Relaxed structures from a DFT study of gaseous AlMe(NEt2); name: (diethylamido)(methyl)aluminium

They can include metastable forms and fragments. An ion may have rearranged or come apart. Learned potentials proposed many of the starting structures.

The neutral form of AlMe(NEt2) (1 Al, 5 C, 13 H and 1 N atoms, doublet), relaxed in ωB97X-D3(BJ):
20
pbc="F F F"
Al 0.201 1.238 1.697
C 1.655 2.505 1.282
H 1.384 3.126 0.409
H 1.884 3.182 2.119
H 2.579 1.957 1.025
C -2.479 -0.789 -0.315
C -1.285 -0.954 0.627
N -0.228 0.037 0.442
C 0.467 -0.02 -0.844
C 1.295 -1.288 -1.054
H -3.264 -1.524 -0.076
H -2.909 0.221 -0.22
H -2.197 -0.94 -1.369
H -1.642 -0.875 1.668
H -0.882 -1.98 0.527
H 1.134 0.854 -0.91
H -0.251 0.09 -1.678
H 2.034 -1.406 -0.245
H 0.667 -2.192 -1.072
H 1.836 -1.243 -2.013

The cation of AlMe(NEt2) (1 Al, 5 C, 13 H and 1 N atoms, charge +1, singlet), relaxed in ωB97X-D3(BJ):
20
pbc="F F F"
Al -0.154 -0.397 0.862
C -0.521 -1.193 2.553
H -0.516 -0.429 3.347
H 0.24 -1.952 2.794
H -1.509 -1.679 2.541
C 2.292 0.521 0.315
C 1.484 0.81 -0.943
N 0.138 0.318 -0.683
C -0.932 0.417 -1.666
C -2.17 -0.198 -1.027
H 3.339 0.852 0.261
H 1.861 1.05 1.194
H 2.336 -0.572 0.515
H 1.926 0.3 -1.815
H 1.471 1.893 -1.157
H -1.115 1.471 -1.935
H -0.661 -0.123 -2.589
H -3.056 -0.176 -1.677
H -2.455 0.355 -0.107
H -1.998 -1.267 -0.783

The anion of AlMe(NEt2) (1 Al, 5 C, 13 H and 1 N atoms, charge -1, singlet), relaxed in ωB97X-D3(BJ):
20
pbc="F F F"
Al -0.365 0.941 1.952
C 1.159 2.262 1.563
H 0.913 2.922 0.706
H 1.337 2.916 2.437
H 2.119 1.76 1.324
C -2.447 -0.825 -0.785
C -1.298 -1.143 0.184
N -0.355 -0.058 0.364
C 0.582 0.079 -0.733
C 1.785 -0.872 -0.639
H -3.127 -1.689 -0.903
H -3.028 0.029 -0.4
H -2.072 -0.553 -1.786
H -1.737 -1.38 1.17
H -0.793 -2.074 -0.157
H 0.961 1.113 -0.761
H 0.084 -0.083 -1.713
H 2.354 -0.663 0.281
H 1.46 -1.925 -0.6
H 2.465 -0.757 -1.504
